Relaxed surfaces of MgSiN2 (Pmc21)

Miller indices refer to the conventional cell with roughly a = 3.0 Å, b = 5.5 Å, c = 5.0 Å. A slab's termination, or an adsorbate's site, needn't be the most stable one. Unless it was free, the lattice is the bulk crystal's, which may come from another functional.

A (010) slab (6 Mg, 12 N and 6 Si atoms), relaxed in r2SCAN:
24
Lattice="3.0051 0 0 0 4.9915 0 0 0 29.3061" pbc="T T F"
N 0 2.924 7.283
Mg 0 4.955 7.327
Si 1.503 2.501 8.108
N 1.503 0.763 8.338
N 1.503 3.26 9.697
Si 1.503 4.976 9.899
N 0 0.44 10.757
Mg 0 2.555 10.86
Mg 0 0.058 12.805
N 0 2.934 12.917
Si 1.503 2.494 13.79
N 1.503 0.767 13.967
N 1.503 3.263 15.339
Si 1.503 4.99 15.517
N 0 0.438 16.389
Mg 0 2.554 16.501
Mg 0 0.059 18.446
N 0 2.936 18.549
Si 1.503 2.48 19.407
N 1.503 0.764 19.609
N 1.503 3.259 20.968
Si 1.503 0.006 21.198
N 0 0.428 22.023
Mg 0 2.459 21.98

A (110) slab (8 Mg, 16 N and 8 Si atoms), relaxed in r2SCAN:
32
Lattice="4.9915 0 0 0 6.3881 0 0 0 23.2971" pbc="T T F"
Mg 2.488 3.146 7.204
N 0.801 0.172 7.305
N 0.511 3.032 7.363
Si 2.388 0.016 7.67
N 3.294 1.396 7.899
Si 0.061 1.579 8.029
Mg 0.055 4.817 8.021
N 2.959 4.904 8.23
N 0.413 1.504 9.833
Mg 2.538 1.702 9.89
Si 2.457 4.929 9.98
N 0.74 5.092 9.982
Si 4.964 0.059 10.716
Mg 0.044 3.336 10.714
N 3.222 6.321 10.656
N 2.916 3.468 10.842
N 0.42 0.092 12.455
Mg 2.54 0.225 12.583
Si 2.468 3.501 12.581
N 0.726 3.628 12.642
N 3.236 4.857 13.315
Si 4.953 5.02 13.317
Mg 0.042 1.859 13.408
N 2.908 2.056 13.464
N 0.463 5.045 15.067
Si 2.557 1.982 15.268
Mg 2.55 5.132 15.276
N 0.798 2.165 15.398
Si 4.884 3.544 15.627
N 3.007 0.529 15.934
N 3.296 3.389 15.992
Mg 4.984 0.415 16.094

A (120) slab (10 Mg, 20 N and 10 Si atoms), relaxed in r2SCAN:
40
Lattice="4.9915 0 0 0 8.2401 0 0 0 23.7977" pbc="T T F"
N 0.795 0.638 7.219
Si 2.389 0.352 7.52
Mg 4.977 7.077 7.498
N 2.939 6.989 7.604
N 3.286 1.621 8.148
Mg 2.502 3.54 8.078
N 0.504 3.37 8.165
Si 0.055 1.772 8.348
Si 2.475 6.499 9.264
N 0.743 6.658 9.324
Mg 0.055 4.746 9.511
N 2.941 4.849 9.63
N 0.415 1.145 10.046
Mg 2.554 1.32 10.165
N 3.228 7.632 10.344
Si 4.97 7.729 10.465
Si 2.482 4.36 11.283
N 0.76 4.48 11.407
Mg 0.06 2.572 11.534
N 2.924 2.673 11.673
N 0.428 7.232 12.125
Mg 2.556 7.333 12.263
N 3.256 5.425 12.39
Si 4.978 5.544 12.514
Si 2.474 2.176 13.333
N 0.732 2.273 13.453
Mg 0.058 0.344 13.633
N 2.911 0.52 13.752
N 0.445 5.056 14.168
Mg 2.551 5.159 14.287
N 3.239 3.247 14.474
Si 4.971 3.406 14.533
Si 2.551 8.132 15.45
N 0.791 0.044 15.65
N 3 6.535 15.632
Mg 0.007 6.365 15.72
N 0.443 2.916 16.194
Si 4.885 1.313 16.277
Mg 2.481 2.828 16.299
N 3.291 1.026 16.579

A (130) slab (14 Mg, 28 N and 14 Si atoms), relaxed in r2SCAN:
56
Lattice="4.9915 0 0 0 10.6326 0 0 0 25.4332" pbc="T T F"
Mg 4.95 9.82 7.224
N 0.801 0.977 7.282
N 2.927 9.663 7.284
Si 2.39 0.617 7.528
N 3.293 1.741 8.384
Si 0.06 1.852 8.619
Mg 2.514 3.649 8.705
N 0.515 3.448 8.773
Si 2.471 8.796 8.786
N 2.922 7.11 8.879
Mg 4.97 7.092 8.868
N 0.725 8.954 8.883
N 0.42 0.868 10.142
N 3.218 9.724 10.075
Si 4.958 9.801 10.236
Mg 2.561 1.031 10.291
Mg 0.067 4.533 10.366
Si 2.493 6.34 10.415
N 2.955 4.629 10.467
N 0.763 6.441 10.573
N 3.251 7.181 11.737
N 0.418 9.004 11.776
Mg 0.079 2.006 11.884
Si 4.977 7.263 11.879
Mg 2.538 9.074 11.897
N 2.941 2.066 12.022
Si 2.503 3.814 11.983
N 0.785 3.897 12.151
N 3.281 4.628 13.282
N 0.445 6.46 13.412
Si 0.008 4.711 13.45
Mg 2.575 6.52 13.55
Mg 0.042 10.084 13.536
Si 2.481 1.262 13.554
N 0.755 1.344 13.696
N 2.913 10.154 13.657
N 3.259 2.085 14.86
Si 4.989 2.186 15.018
N 0.459 3.896 14.967
Mg 2.563 3.993 15.067
Mg 0.065 7.494 15.142
Si 2.463 9.357 15.197
N 2.916 7.657 15.291
N 0.722 9.434 15.358
N 0.426 1.416 16.554
Mg 2.475 1.433 16.565
N 3.221 10.204 16.55
Si 4.967 10.362 16.647
Mg 0.018 4.877 16.728
N 3.011 5.077 16.66
Si 2.556 6.674 16.814
N 0.797 6.784 17.049
Si 4.886 7.908 17.905
N 0.431 9.495 18.149
N 3.297 7.549 18.151
Mg 2.454 9.338 18.209
